Relaxed surfaces of ThCdCu6Al8O24 (Pm-3)

Miller indices refer to the conventional cell with roughly a = 7.1 Å. A slab's termination, or an adsorbate's site, needn't be the most stable one. Unless it was free, the lattice is the bulk crystal's, which may come from another functional.

A (100) slab (16 Al, 2 Cd, 12 Cu, 48 O and 2 Th atoms), relaxed in r2SCAN with the first 28 atoms held:
80
Lattice="7.1439 0 0 0 7.1439 0 0 0 28.6531" pbc="T T F"
O 2.186 0 12.634
O 4.958 0 12.634
O 3.572 2.317 12.74
O 3.572 4.827 12.74
Al 1.826 1.826 13.208
Al 5.318 1.826 13.208
Al 1.826 5.318 13.208
Al 5.318 5.318 13.208
O 0 1.252 13.568
O 0 5.892 13.568
O 1.358 3.572 13.699
O 5.786 3.572 13.699
Cu 0 0 14.954
Cu 3.572 0 14.954
O 2.317 1.358 14.954
O 4.827 1.358 14.954
Cu 0 3.572 14.954
Cd 3.572 3.572 14.954
O 2.317 5.786 14.954
O 4.827 5.786 14.954
O 1.358 3.572 16.209
O 5.786 3.572 16.209
O 0 1.252 16.34
O 0 5.892 16.34
Al 1.826 1.826 16.7
Al 5.318 1.826 16.7
Al 1.826 5.318 16.7
Al 5.318 5.318 16.7
Cd 3.658 3.572 7.594
Cu 3.461 0 7.678
O 4.603 1.424 7.738
O 4.603 5.72 7.738
O 2.111 1.242 7.756
O 2.111 5.902 7.756
Cu 0.752 0 8.117
Cu 0.02 3.572 8.589
O 1.789 3.572 8.872
O 5.433 3.572 8.95
O 7.125 1.469 9.076
O 7.125 5.675 9.076
Al 5.212 1.778 9.456
Al 5.212 5.366 9.456
Al 1.918 1.864 9.59
Al 1.918 5.28 9.59
O 2.119 0 10.121
O 5.02 0 10.084
O 3.583 2.232 10.147
O 3.583 4.912 10.147
Cu 3.573 0 11.365
Th 7.117 0 11.396
O 1.242 2.199 11.362
O 5.893 2.184 11.37
Cu 3.598 3.572 11.416
Cu 7.127 3.572 11.418
O 1.242 4.945 11.362
O 5.893 4.96 11.37
O 3.572 2.333 17.123
O 3.572 4.811 17.123
O 2.188 0 17.383
O 4.956 0 17.383
Cu 0 3.572 18.442
O 1.267 2.225 18.464
O 5.877 2.225 18.464
Cu 3.572 3.572 18.505
O 1.267 4.919 18.464
O 5.877 4.919 18.464
Th 0 0 18.642
Cu 3.572 0 18.716
O 3.572 2.184 19.772
O 3.572 4.96 19.772
O 2.15 0 19.999
O 4.994 0 19.999
Al 1.741 1.966 20.264
Al 5.403 1.966 20.264
Al 1.741 5.178 20.264
Al 5.403 5.178 20.264
O 0 1.448 20.586
O 0 5.696 20.586
O 1.724 3.572 20.973
O 5.42 3.572 20.973

A (110) slab (24 Al, 3 Cd, 18 Cu, 72 O and 3 Th atoms), relaxed in r2SCAN with the first 48 atoms held:
120
Lattice="7.1439 0 0 0 10.1031 0 0 0 30.1159" pbc="T T F"
O 2.317 3.486 12.184
O 4.827 3.486 12.184
O 1.252 8.557 12.203
O 5.892 8.557 12.203
O 2.186 0.885 12.864
O 4.958 0.885 12.864
O 1.358 5.939 12.862
O 5.786 5.939 12.862
O 0 2.431 13.088
O 3.572 7.504 13.071
Th 0 0 13.749
Cu 3.572 0 13.749
Al 1.826 2.582 13.749
Al 5.318 2.582 13.749
Cu 0 5.052 13.749
Cd 3.572 5.052 13.749
Al 1.826 7.521 13.749
Al 5.318 7.521 13.749
O 3.572 2.599 14.427
O 0 7.672 14.41
O 1.358 4.164 14.636
O 5.786 4.164 14.636
O 2.186 9.218 14.634
O 4.958 9.218 14.634
O 1.252 1.546 15.295
O 5.892 1.546 15.295
O 2.317 6.617 15.314
O 4.827 6.617 15.314
O 3.572 4.374 16.201
Al 1.826 5.052 16.218
Al 5.318 5.052 16.218
O 0 9.442 16.18
Al 1.826 0 16.331
Al 5.318 0 16.331
O 3.572 0.678 16.348
Cu 0 2.526 16.275
Cu 3.572 2.526 16.275
Cu 0 7.577 16.275
Cu 3.572 7.577 16.275
O 0 5.712 16.369
O 2.317 8.538 17.235
O 4.827 8.538 17.235
O 1.252 3.506 17.254
O 5.892 3.506 17.254
O 1.358 0.887 17.913
O 5.786 0.887 17.913
O 2.186 5.937 17.915
O 4.958 5.937 17.915
O 1.375 1.025 7.808
O 5.769 1.025 7.808
O 2.156 6.104 7.867
O 4.988 6.104 7.867
O 3.572 2.41 8.104
O 0 7.401 8.164
Cd 3.572 0.144 8.448
Cu 0 0.099 8.586
Cu 3.572 5.146 8.604
Th 0 5.182 8.622
Al 1.927 2.403 8.839
Al 5.217 2.403 8.839
Al 1.745 7.586 8.875
Al 5.399 7.586 8.875
O 0 2.721 9.256
O 3.572 7.772 9.312
O 2.136 4.197 9.442
O 5.008 4.197 9.442
O 1.417 9.267 9.471
O 5.727 9.267 9.471
O 1.248 6.577 10.331
O 5.896 6.577 10.331
O 2.301 1.574 10.379
O 4.843 1.574 10.379
O 0 4.398 11.077
Al 1.824 10.081 11.137
Al 5.32 10.081 11.137
Cu 0 2.534 11.183
O 3.572 5.718 11.247
Cu 3.572 7.598 11.208
O 3.572 9.423 11.192
O 0 0.635 11.289
Cu 3.572 2.505 11.298
Al 1.825 5.033 11.264
Al 5.319 5.033 11.264
Cu 0 7.548 11.303
O 3.572 2.423 18.144
O 0 7.455 18.155
Cu 3.572 5.026 18.734
Cu 0 10.088 18.746
Cd 3.572 0.003 18.844
Al 1.807 2.441 18.829
Al 5.337 2.441 18.829
Th 0 5.045 18.808
Al 1.853 7.621 18.815
Al 5.291 7.621 18.815
O 0 2.683 19.464
O 3.572 7.759 19.501
O 2.221 4.147 19.647
O 4.923 4.147 19.647
O 1.323 9.2 19.644
O 5.821 9.2 19.644
O 2.287 1.483 20.417
O 4.857 1.483 20.417
O 1.29 6.512 20.388
O 5.854 6.512 20.388
Al 1.657 10.011 21.239
Al 5.487 10.011 21.239
Al 1.967 4.961 21.287
Al 5.177 4.961 21.287
Cu 0 7.512 21.333
Cu 3.572 2.449 21.36
O 0 4.513 21.388
Cu 0 2.663 21.465
Cu 3.572 7.749 21.502
O 3.572 9.573 21.483
O 0 0.776 21.641
O 3.572 5.843 21.665
O 1.368 8.439 22.14
O 5.776 8.439 22.14
O 2.207 3.393 22.159
O 4.937 3.393 22.159

A (211) slab (32 Al, 4 Cd, 24 Cu, 96 O and 4 Th atoms), relaxed in r2SCAN with the first 64 atoms held:
160
Lattice="10.1031 0 0 0 12.3737 0 0 0 28.0359" pbc="T T F"
O 1.565 2.616 11.844
O 1.546 8.789 11.858
O 4.166 1.985 12.13
O 4.164 8.189 12.151
Al 2.469 1.054 12.347
Al 7.634 1.054 12.347
Cu 2.526 4.125 12.314
Cu 7.577 4.125 12.314
O 5.729 4.184 12.272
Al 2.582 7.195 12.282
Al 7.521 7.195 12.282
Cu 2.526 10.311 12.314
Cu 7.577 10.311 12.314
O 5.712 10.389 12.26
O 9.425 4.065 12.357
O 9.442 10.234 12.369
O 0.887 0.06 12.477
O 0.885 6.264 12.499
O 3.486 5.633 12.784
O 3.506 11.834 12.771
O 5.937 0.54 13.152
O 5.939 6.74 13.176
O 7.651 2.616 13.381
O 7.672 8.789 13.391
O 8.557 6.264 13.643
O 8.538 0.06 13.652
Al 5.052 5.179 13.707
Cd 0 2.062 13.773
Cu 5.052 2.062 13.773
Al 0 5.087 13.773
Th 0 8.249 13.773
Cu 5.052 8.249 13.773
Al 5.052 11.32 13.838
Al 0 11.412 13.773
O 1.565 4.065 13.893
O 1.546 10.234 13.902
O 2.453 1.509 14.164
O 2.431 7.71 14.154
O 4.166 3.585 14.393
O 4.164 9.758 14.369
O 6.597 4.664 14.774
O 6.617 10.865 14.761
O 9.218 10.234 15.047
O 9.216 4.065 15.068
Cu 2.526 0 15.231
Cu 7.577 0 15.231
O 0.678 0.06 15.189
Al 2.469 3.07 15.198
Al 7.634 3.07 15.198
Cu 2.526 6.187 15.231
Cu 7.577 6.187 15.231
O 0.661 6.264 15.176
O 4.391 6.11 15.285
Al 2.582 9.303 15.263
Al 7.521 9.303 15.263
O 4.374 12.314 15.273
O 5.937 2.14 15.415
O 5.939 8.309 15.394
O 8.538 1.509 15.701
O 8.557 7.71 15.687
O 0.887 2.616 16.092
O 0.885 8.789 16.069
O 2.62 4.664 16.308
O 2.599 10.865 16.298
O 9.742 2.025 7.017
O 0.633 6.049 7.172
O 8.72 8.372 7.636
Th 0.186 4 7.788
Cd 0.157 10.059 7.886
O 1.351 12.002 7.971
Al 0.186 0.882 8.192
Al 9.897 7.185 8.159
O 2.439 3.843 8.367
O 2.421 9.756 8.36
O 6.856 6.676 8.745
O 6.665 0.432 8.956
O 9.078 0.081 9.242
Cu 7.607 8.265 9.205
O 9.16 5.997 9.262
O 0.7 8.206 9.338
Cu 2.572 8.241 9.317
Cu 7.572 1.907 9.353
O 0.777 2.141 9.367
Cu 2.653 2.142 9.382
O 4.356 8.288 9.401
Al 2.252 11.216 9.396
O 4.438 2.064 9.486
O 8.542 3.516 9.508
O 5.919 4.397 9.602
Al 7.515 5.173 9.589
Al 7.569 11.325 9.586
Al 2.471 4.983 9.723
O 8.558 9.807 9.712
O 5.933 10.555 9.666
O 0.804 4.643 10.248
O 2.679 0.503 10.275
Cd 5.098 6.391 10.251
O 2.667 6.646 10.295
O 0.772 10.857 10.328
O 3.467 10.465 10.69
Th 5.046 0.066 10.767
Al 5.127 3.264 10.776
O 3.509 4.13 10.796
O 6.637 8.161 10.843
Al 5.069 9.285 10.768
Al 10.072 9.274 10.792
Cu 10.036 0.014 10.898
Al 0.011 3.067 10.912
Cu 10.047 6.16 10.902
O 6.608 1.999 10.956
O 7.606 5.633 11.317
O 7.547 11.865 11.323
O 9.212 1.554 11.45
O 9.207 7.731 11.465
O 3.532 2.193 16.551
Th 5.052 4.153 16.631
O 3.499 8.368 16.588
Cd 5.056 10.352 16.588
Al 4.982 0.976 16.701
Al 4.993 7.301 16.666
Al 10.079 0.999 16.808
Cu 0.013 4.056 16.761
O 6.554 6.126 16.8
Cu 0.009 10.255 16.753
O 6.547 12.308 16.787
Al 10.076 7.178 16.898
O 7.501 3.649 17.098
O 7.578 9.81 17.112
O 9.26 5.576 17.394
O 9.247 11.77 17.375
O 1.541 0.681 17.854
O 1.54 6.886 17.88
O 5.698 8.438 17.933
O 5.676 2.21 17.978
Al 2.451 5.282 18.032
O 4.141 6.111 18.008
Al 2.506 11.443 18.019
Al 7.572 11.445 18.022
O 4.12 0.002 18.116
Cu 7.53 2.07 18.114
Cu 2.42 2.308 18.129
Al 7.621 5.292 18.055
Cu 7.526 8.285 18.132
Cu 2.386 8.557 18.131
O 9.286 1.997 18.161
O 9.279 8.16 18.213
O 1.099 4.057 18.277
O 1.076 10.251 18.276
O 3.514 3.713 18.765
O 3.443 9.938 18.791
O 6.099 4.574 19.139
O 7.431 0.539 19.193
O 7.4 6.74 19.204
O 6.134 10.784 19.184
Al 5.045 9.324 19.313
Al 5.067 3.063 19.432
Cu 5.572 0.152 19.546
Cu 5.551 6.357 19.516
O 5.019 7.876 20.3
O 5.08 1.65 20.415

A (210) slab (32 Al, 4 Cd, 24 Cu, 96 O and 4 Th atoms), relaxed in r2SCAN with the first 73 atoms held:
160
Lattice="7.1439 0 0 0 15.9743 0 0 0 29.855" pbc="T T F"
O 1.252 11.802 12.102
O 5.892 11.802 12.102
O 3.572 5.446 12.328
Cu 0 0 12.46
Cu 3.572 0 12.46
Cu 0 7.987 12.46
Cd 3.572 7.987 12.46
O 3.572 10.528 12.593
O 1.252 4.173 12.818
O 5.892 4.173 12.818
O 0 1.799 12.96
O 1.358 6.865 13.022
O 5.786 6.865 13.022
Al 1.826 10.33 13.241
Al 5.318 10.33 13.241
Al 1.826 2.378 13.313
Al 5.318 2.378 13.313
O 3.572 3.016 13.543
O 2.186 13.899 13.498
O 4.958 13.899 13.498
O 2.317 0.608 13.675
O 4.827 0.608 13.675
O 0 10.264 13.916
Cu 0 4.792 14.058
Cu 3.572 4.792 14.058
Th 0 12.779 14.058
Cu 3.572 12.779 14.058
O 0 15.295 14.2
O 2.317 8.977 14.44
O 4.827 8.977 14.44
O 3.572 6.568 14.573
O 2.186 11.66 14.618
O 4.958 11.66 14.618
Al 1.826 7.206 14.803
Al 5.318 7.206 14.803
Al 1.826 15.229 14.874
Al 5.318 15.229 14.874
O 1.358 2.72 15.094
O 5.786 2.72 15.094
O 0 7.785 15.155
O 1.252 5.412 15.297
O 5.892 5.412 15.297
O 3.572 15.031 15.523
Cu 0 1.597 15.655
Cd 3.572 1.597 15.655
Cu 0 9.585 15.655
Cu 3.572 9.585 15.655
O 3.572 4.138 15.788
O 1.252 13.757 16.013
O 5.892 13.757 16.013
O 1.358 0.475 16.216
O 5.786 0.475 16.216
O 0 11.384 16.155
Al 1.826 3.94 16.436
Al 5.318 3.94 16.436
Al 1.826 11.963 16.507
Al 5.318 11.963 16.507
O 2.186 7.509 16.693
O 4.958 7.509 16.693
O 3.572 12.601 16.738
O 2.317 10.192 16.87
O 4.827 10.192 16.87
O 0 3.874 17.111
Th 0 6.39 17.253
Cu 3.572 6.39 17.253
Cu 0 14.377 17.253
Cu 3.572 14.377 17.253
O 0 8.905 17.395
O 2.317 2.587 17.635
O 4.827 2.587 17.635
O 3.572 0.179 17.768
O 2.186 5.27 17.813
O 4.958 5.27 17.813
O 0 12.065 7.839
O 3.572 12.162 8.457
Al 1.592 12.018 8.638
Al 5.552 12.018 8.638
O 1.355 15.671 8.715
O 5.789 15.671 8.715
Cd 3.572 14.546 8.96
Cu 0 14.547 9.189
O 3.572 0.814 9.456
O 0 8.497 9.615
O 1.44 10.649 9.778
O 5.704 10.649 9.778
O 1.401 13.394 9.754
O 5.743 13.394 9.754
Al 1.91 0.622 10.173
Al 5.234 0.622 10.173
Al 1.681 8.808 10.197
Al 5.463 8.808 10.197
O 3.572 9.35 10.208
O 2.161 4.322 10.339
O 4.983 4.322 10.339
O 2.239 7.135 10.481
O 4.905 7.135 10.481
O 0 0.745 10.694
Cu 3.572 3.238 10.807
Cu 3.572 11.102 10.755
Th 0 3.374 10.88
Cu 0 11.172 10.911
O 0 5.584 11.016
O 2.157 2.086 11.336
O 4.987 2.086 11.336
O 3.572 12.886 11.269
O 2.306 15.315 11.345
O 4.838 15.315 11.345
Al 1.822 5.712 11.549
Al 5.322 5.712 11.549
Al 1.845 13.57 11.57
Al 5.299 13.57 11.57
O 1.329 9.153 11.952
O 5.815 9.153 11.952
O 0 14.145 11.954
Al 1.842 0.847 18.028
Al 5.302 0.847 18.028
Al 1.861 8.809 18.063
Al 5.283 8.809 18.063
O 1.357 12.296 18.32
O 5.787 12.296 18.32
O 1.236 15.019 18.488
O 5.908 15.019 18.488
O 0 1.463 18.593
O 3.572 8.732 18.751
Cu 0 11.145 18.808
Cd 3.572 11.105 18.785
Cu 3.572 3.158 18.895
O 3.572 13.574 19.024
Cu 0 3.35 19.051
O 1.29 7.279 19.189
O 5.854 7.279 19.189
O 1.35 10.038 19.39
O 5.794 10.038 19.39
O 0 5.114 19.563
Al 1.958 5.534 19.606
Al 5.186 5.534 19.606
Al 1.772 13.576 19.579
Al 5.372 13.576 19.579
O 2.128 0.925 19.929
O 5.016 0.925 19.929
O 2.193 3.793 19.971
O 4.951 3.793 19.971
O 3.572 6.215 20.244
O 0 13.698 20.3
Th 0 0.068 20.412
Cu 0 7.826 20.411
Cu 3.572 15.865 20.482
Cu 3.572 8.042 20.72
O 2.274 14.666 21.051
O 4.87 14.666 21.051
O 3.572 9.846 21.249
Al 1.704 10.116 21.182
Al 5.44 10.116 21.182
O 1.944 12.055 21.162
O 5.2 12.055 21.162
Cu 0 12.23 21.387
O 1.475 8.332 21.462
O 5.669 8.332 21.462
Cu 3.572 13.159 21.491
O 0 10.511 21.887

A (100) slab (32 Al, 4 Cd, 24 Cu, 96 O and 4 Th atoms), relaxed in r2SCAN:
160
Lattice="7.1439 0 0 0 14.2879 0 0 0 29.9079" pbc="T T F"
Cd 3.572 10.389 7.605
Cu 0 10.827 7.718
O 1.423 9.684 7.751
O 5.721 9.684 7.751
O 1.229 12.204 7.802
O 5.915 12.204 7.802
Cu 0 13.595 8.131
Cu 3.572 0.048 8.617
O 1.541 0.231 8.916
O 5.603 0.231 8.916
O 3.572 1.828 8.872
O 3.572 5.5 8.949
O 3.572 8.652 8.936
O 3.572 12.533 8.878
O 1.369 7.105 9.331
O 5.775 7.105 9.331
Al 1.845 8.873 9.4
Al 5.299 8.873 9.4
Al 1.894 12.226 9.573
Al 5.25 12.226 9.573
Al 1.897 1.954 9.664
Al 5.247 1.954 9.664
Al 1.982 5.451 9.688
Al 5.162 5.451 9.688
O 0 2.182 9.893
O 0 4.998 9.976
O 0 9.282 10.077
O 2.256 10.593 10.146
O 4.888 10.593 10.146
O 0 12.152 10.092
O 2.196 3.651 10.155
O 4.948 3.651 10.155
Cu 0 3.618 11.237
Th 0 7.175 11.301
Cu 0 10.668 11.34
O 2.179 13.027 11.284
O 4.965 13.027 11.284
O 2.191 1.254 11.351
O 4.953 1.254 11.351
Cu 3.572 3.638 11.438
Cu 3.572 10.595 11.441
Th 0 14.279 11.354
Cu 3.572 14.27 11.387
O 2.227 5.895 11.488
O 4.917 5.895 11.488
Cu 3.572 7.168 11.494
O 2.213 8.395 11.477
O 4.931 8.395 11.477
O 0 2.181 12.51
O 0 4.957 12.575
O 0 9.319 12.63
O 0 12.105 12.578
O 2.328 3.579 12.791
O 4.816 3.579 12.791
O 2.319 10.701 12.797
O 4.825 10.701 12.797
Al 1.814 1.834 13.185
Al 5.33 1.834 13.185
Al 1.807 5.338 13.241
Al 5.337 5.338 13.241
Al 1.815 8.943 13.24
Al 5.329 8.943 13.24
Al 1.817 12.439 13.183
Al 5.327 12.439 13.183
O 1.244 14.281 13.48
O 5.9 14.281 13.48
O 3.572 1.344 13.631
O 1.241 7.137 13.633
O 5.903 7.137 13.633
O 3.572 12.952 13.603
O 3.572 5.769 13.789
O 3.572 8.501 13.782
O 1.334 2.3 14.917
O 5.81 2.3 14.917
Cd 3.572 10.711 14.95
O 1.338 11.976 14.931
O 5.806 11.976 14.931
Cu 0 14.279 14.901
Cu 3.572 14.284 14.883
Cu 0 3.566 14.951
Cd 3.572 3.567 14.958
O 1.338 4.832 14.977
O 5.806 4.832 14.977
Cu 0 7.135 15.007
Cu 3.572 7.14 15.025
O 1.334 9.444 14.991
O 5.81 9.444 14.991
Cu 0 10.71 14.957
O 3.572 1.357 16.126
O 3.572 12.913 16.119
O 3.572 5.808 16.305
O 3.572 8.488 16.277
O 1.241 14.281 16.275
O 5.903 14.281 16.275
O 1.244 7.137 16.428
O 5.9 7.137 16.428
Al 1.815 1.799 16.668
Al 5.329 1.799 16.668
Al 1.817 5.295 16.724
Al 5.327 5.295 16.724
Al 1.814 8.978 16.723
Al 5.33 8.978 16.723
Al 1.807 12.482 16.667
Al 5.337 12.482 16.667
O 2.319 3.557 17.111
O 4.825 3.557 17.111
O 2.328 10.723 17.117
O 4.816 10.723 17.117
O 0 2.175 17.278
O 0 4.961 17.33
O 0 12.101 17.333
O 0 9.325 17.398
Cu 3.572 0.024 18.414
O 2.213 1.251 18.431
O 4.931 1.251 18.431
O 2.227 13.038 18.42
O 4.917 13.038 18.42
Cu 3.572 3.451 18.467
Cu 3.572 7.126 18.521
Cu 3.572 10.782 18.47
Th 0 0.031 18.607
Cu 0 3.524 18.568
O 2.179 5.883 18.624
O 4.965 5.883 18.624
Th 0 7.135 18.554
O 2.191 8.398 18.557
O 4.953 8.398 18.557
Cu 0 10.762 18.671
O 0 2.138 19.831
O 2.256 3.449 19.762
O 4.888 3.449 19.762
O 0 5.008 19.816
O 2.196 10.795 19.753
O 4.948 10.795 19.753
O 0 12.142 19.932
O 0 9.326 20.014
Al 1.897 9.098 20.244
Al 5.247 9.098 20.244
Al 1.982 12.595 20.22
Al 5.162 12.595 20.22
Al 1.894 5.082 20.334
Al 5.25 5.082 20.334
Al 1.845 1.729 20.508
Al 5.299 1.729 20.508
O 1.369 14.249 20.577
O 5.775 14.249 20.577
O 3.572 1.508 20.972
O 3.572 5.389 21.03
O 1.541 7.375 20.991
O 5.603 7.375 20.991
O 3.572 8.972 21.036
O 3.572 12.644 20.959
Cu 3.572 7.192 21.291
Cu 0 6.451 21.777
O 1.229 5.06 22.106
O 5.915 5.06 22.106
O 1.423 2.54 22.157
O 5.721 2.54 22.157
Cu 0 3.683 22.19
Cd 3.572 3.245 22.302
